Relaxed structures from a DFT study of W on Mo's site in free-standing monolayer 2H-MoTe2

They can include metastable forms and reference structures, such as a clean host or a free molecule. Learned potentials proposed many of the starting structures, and made any amorphous part.

A slab (Mo35Te72W, charge -2, net moment 2 μB), relaxed in r2SCAN+rVV10:
108
Lattice="21.2375 0 0 -10.6187 18.3922 0 0 0 20" pbc="T T F"
Te -0.005 2.048 8.21
Te 3.536 2.047 8.213
Te 7.075 2.045 8.21
Te 10.614 2.045 8.212
Te 14.154 2.045 8.211
Te 17.692 2.047 8.213
Te -1.776 5.111 8.21
Te 1.766 5.11 8.21
Te 5.305 5.111 8.211
Te 8.845 5.11 8.211
Te 12.384 5.11 8.21
Te 15.923 5.112 8.211
Te -3.544 8.176 8.21
Te -0.005 8.175 8.214
Te 3.535 8.175 8.211
Te 7.074 8.175 8.212
Te 10.614 8.174 8.211
Te 14.154 8.176 8.212
Te -5.315 11.241 8.211
Te -1.775 11.242 8.212
Te 1.765 11.242 8.211
Te 5.305 11.241 8.211
Te 8.843 11.239 8.21
Te 12.384 11.239 8.21
Te -7.086 14.306 8.21
Te -3.547 14.308 8.213
Te -0.005 14.308 8.212
Te 3.537 14.308 8.213
Te 7.076 14.306 8.209
Te 10.614 14.303 8.212
Te -8.853 17.371 8.21
Te -5.316 17.374 8.21
Te -1.776 17.373 8.211
Te 1.766 17.373 8.21
Te 5.306 17.373 8.21
Te 8.844 17.372 8.211
W -0.003 0.003 10
Mo 3.534 0 10
Mo 7.073 0.002 10
Mo 10.614 -0.001 10
Mo 14.155 0.001 10
Mo 17.692 0.001 10
Mo -1.774 3.07 10
Mo 1.764 3.069 10
Mo 5.309 3.069 10
Mo 8.843 3.067 10
Mo 12.385 3.068 10
Mo 15.921 3.07 10
Mo -0.005 6.128 10
Mo 3.535 6.131 10
Mo 7.075 6.131 10
Mo 10.615 6.131 10
Mo 14.153 6.131 10
Mo 17.694 6.133 10
Mo -5.312 9.199 10
Mo -1.777 9.198 10
Mo 1.767 9.199 10
Mo 5.304 9.198 10
Mo 8.845 9.197 10
Mo 12.383 9.197 10
Mo -3.547 12.262 10
Mo -0.004 12.264 10
Mo 3.536 12.261 10
Mo 7.075 12.263 10
Mo 10.613 12.257 10
Mo 14.153 12.263 10
Mo -5.32 15.331 10
Mo -1.774 15.33 10
Mo 1.764 15.331 10
Mo 5.311 15.331 10
Mo 8.842 15.327 10
Mo 12.385 15.328 10
Te -0.005 2.048 11.79
Te 3.536 2.046 11.787
Te 7.075 2.045 11.79
Te 10.614 2.045 11.788
Te 14.154 2.045 11.789
Te 17.692 2.046 11.787
Te -1.776 5.111 11.79
Te 1.766 5.11 11.791
Te 5.305 5.111 11.79
Te 8.845 5.11 11.789
Te 12.384 5.11 11.79
Te 15.923 5.112 11.79
Te -3.545 8.176 11.79
Te -0.005 8.175 11.787
Te 3.535 8.175 11.789
Te 7.074 8.175 11.788
Te 10.614 8.174 11.789
Te 14.154 8.176 11.788
Te -5.315 11.241 11.789
Te -1.775 11.242 11.788
Te 1.765 11.242 11.789
Te 5.305 11.241 11.789
Te 8.843 11.239 11.789
Te 12.384 11.24 11.789
Te -7.086 14.306 11.79
Te -3.547 14.308 11.787
Te -0.005 14.308 11.788
Te 3.537 14.308 11.786
Te 7.076 14.306 11.79
Te 10.614 14.303 11.787
Te -8.853 17.371 11.79
Te -5.316 17.374 11.79
Te -1.776 17.373 11.789
Te 1.766 17.373 11.789
Te 5.306 17.373 11.79
Te 8.843 17.371 11.789

A slab (Mo35Te72W, charge -2), relaxed in r2SCAN+rVV10:
108
Lattice="21.2375 0 0 -10.6187 18.3922 0 0 0 20" pbc="T T F"
Te -0.003 2.043 8.21
Te 3.537 2.042 8.211
Te 7.076 2.041 8.209
Te 10.614 2.04 8.212
Te 14.154 2.04 8.21
Te 17.694 2.042 8.212
Te -1.774 5.104 8.21
Te 1.768 5.106 8.209
Te 5.306 5.108 8.211
Te 8.845 5.106 8.21
Te 12.384 5.105 8.209
Te 15.924 5.106 8.211
Te -3.544 8.17 8.208
Te -0.004 8.17 8.213
Te 3.537 8.172 8.21
Te 7.076 8.172 8.209
Te 10.615 8.172 8.211
Te 14.154 8.171 8.21
Te -5.314 11.237 8.211
Te -1.774 11.237 8.21
Te 1.767 11.237 8.209
Te 5.307 11.239 8.212
Te 8.845 11.236 8.211
Te 12.385 11.236 8.209
Te -7.085 14.302 8.21
Te -3.545 14.303 8.21
Te -0.004 14.303 8.211
Te 3.538 14.304 8.213
Te 7.077 14.303 8.209
Te 10.615 14.301 8.213
Te -8.853 17.368 8.211
Te -5.314 17.369 8.211
Te -1.774 17.367 8.21
Te 1.767 17.368 8.209
Te 5.306 17.369 8.212
Te 8.843 17.367 8.211
Mo 7.075 -0.001 9.999
W 21.233 -0.002 10.001
Mo 1.767 3.065 10
Mo 5.309 3.064 9.999
Mo 8.843 3.063 9.999
Mo 12.386 3.063 9.999
Mo 15.921 3.063 10
Mo 19.464 3.063 10
Mo -0.003 6.123 9.999
Mo 3.535 6.13 9.999
Mo 7.076 6.129 9.999
Mo 10.616 6.128 9.999
Mo 14.153 6.127 9.999
Mo 17.695 6.129 9.999
Mo -1.777 9.192 9.999
Mo 1.769 9.194 9.999
Mo 5.306 9.194 9.999
Mo 8.845 9.193 9.999
Mo 12.384 9.194 9.999
Mo 15.926 9.192 9.998
Mo -3.545 12.259 9.999
Mo -0.003 12.258 9.999
Mo 3.536 12.258 10
Mo 7.077 12.262 10
Mo 10.616 12.255 10
Mo 14.153 12.259 9.999
Mo -5.317 15.325 9.999
Mo -1.774 15.324 9.999
Mo 1.765 15.326 10
Mo 5.311 15.325 10.001
Mo 8.843 15.324 10.001
Mo 12.387 15.324 10
Mo -7.083 18.39 10
Mo -0.003 18.387 9.999
Mo 3.535 18.39 10
Mo 7.075 18.39 10.001
Te -0.003 2.044 11.79
Te 3.538 2.042 11.788
Te 7.076 2.041 11.79
Te 10.614 2.04 11.787
Te 14.153 2.041 11.789
Te 17.693 2.043 11.789
Te -1.775 5.106 11.789
Te 1.767 5.107 11.79
Te 5.306 5.108 11.787
Te 8.845 5.106 11.788
Te 12.385 5.106 11.789
Te 15.924 5.107 11.787
Te -3.544 8.171 11.789
Te -0.004 8.171 11.785
Te 3.536 8.172 11.789
Te 7.076 8.172 11.789
Te 10.615 8.171 11.787
Te 14.155 8.171 11.787
Te -5.314 11.236 11.787
Te -1.774 11.237 11.787
Te 1.767 11.237 11.789
Te 5.306 11.238 11.788
Te 8.845 11.236 11.788
Te 12.386 11.236 11.79
Te -7.084 14.301 11.789
Te -3.545 14.303 11.787
Te -0.004 14.302 11.787
Te 3.537 14.303 11.787
Te 7.077 14.303 11.792
Te 10.616 14.3 11.788
Te -8.852 17.368 11.79
Te -5.313 17.369 11.788
Te -1.774 17.367 11.788
Te 1.766 17.368 11.79
Te 5.305 17.369 11.789
Te 8.844 17.367 11.791

A slab (Mo35Te72W), relaxed in rev-vdW-DF2:
108
Lattice="21.2289 0 0 -10.6145 18.3848 0 0 0 20" pbc="T T F"
Te 0 2.044 8.191
Te 3.541 2.044 8.189
Te 7.077 2.043 8.19
Te 10.615 2.043 8.19
Te 14.152 2.043 8.189
Te 17.689 2.043 8.189
Te -1.77 5.106 8.189
Te 1.77 5.106 8.19
Te 5.308 5.107 8.191
Te 8.846 5.107 8.19
Te 12.384 5.107 8.19
Te 15.921 5.107 8.19
Te -3.538 8.17 8.19
Te 0 8.17 8.191
Te 3.538 8.171 8.19
Te 7.076 8.171 8.19
Te 10.615 8.171 8.191
Te 14.153 8.171 8.189
Te -5.308 11.235 8.191
Te -1.769 11.235 8.19
Te 1.769 11.235 8.19
Te 5.307 11.235 8.191
Te 8.845 11.235 8.19
Te 12.384 11.234 8.19
Te -7.077 14.299 8.19
Te -3.539 14.3 8.19
Te -0.001 14.299 8.191
Te 3.538 14.299 8.19
Te 7.077 14.299 8.19
Te 10.614 14.296 8.19
Te -8.843 17.362 8.191
Te -5.307 17.364 8.191
Te -1.77 17.364 8.19
Te 1.769 17.363 8.19
Te 5.307 17.364 8.19
Te 8.843 17.362 8.19
W 0 -0.001 10
Mo 3.54 0.003 10
Mo 7.077 0.001 10
Mo 10.614 0 10
Mo 14.153 0.001 10
Mo 17.688 0.002 10
Mo 1.774 3.065 10
Mo 5.309 3.065 10
Mo 8.846 3.065 10
Mo 12.384 3.064 10
Mo 15.92 3.064 10
Mo 19.456 3.065 10
Mo -3.537 6.127 10
Mo 0 6.126 10
Mo 3.538 6.128 10
Mo 7.077 6.129 10
Mo 10.615 6.128 10
Mo 14.153 6.129 10
Mo -5.308 9.191 10
Mo -1.769 9.192 10
Mo 1.769 9.192 10
Mo 5.307 9.192 10
Mo 8.844 9.193 10
Mo 12.385 9.192 10
Mo -7.078 12.257 10
Mo -3.538 12.257 10
Mo -0.001 12.256 10
Mo 3.537 12.257 10
Mo 7.077 12.257 10
Mo 10.614 12.254 10
Mo -5.309 15.32 10
Mo -1.77 15.321 10
Mo 1.769 15.321 10
Mo 5.307 15.321 10
Mo 8.846 15.317 10
Mo 12.383 15.317 10
Te 0 2.044 11.809
Te 3.541 2.044 11.811
Te 7.078 2.043 11.811
Te 10.615 2.043 11.81
Te 14.152 2.043 11.81
Te 17.689 2.044 11.81
Te -1.77 5.106 11.81
Te 1.77 5.106 11.81
Te 5.308 5.107 11.81
Te 8.846 5.107 11.81
Te 12.384 5.107 11.81
Te 15.921 5.107 11.809
Te -3.538 8.17 11.809
Te 0 8.169 11.809
Te 3.538 8.171 11.81
Te 7.076 8.171 11.81
Te 10.615 8.171 11.809
Te 14.153 8.171 11.811
Te -5.308 11.235 11.809
Te -1.769 11.235 11.81
Te 1.769 11.235 11.81
Te 5.307 11.235 11.809
Te 8.845 11.235 11.811
Te 12.384 11.234 11.81
Te -7.077 14.299 11.811
Te -3.539 14.299 11.81
Te 0 14.299 11.809
Te 3.538 14.299 11.81
Te 7.077 14.299 11.81
Te 10.614 14.297 11.81
Te -8.844 17.362 11.81
Te -5.307 17.364 11.81
Te -1.769 17.364 11.81
Te 1.769 17.364 11.809
Te 5.307 17.364 11.809
Te 8.843 17.362 11.81
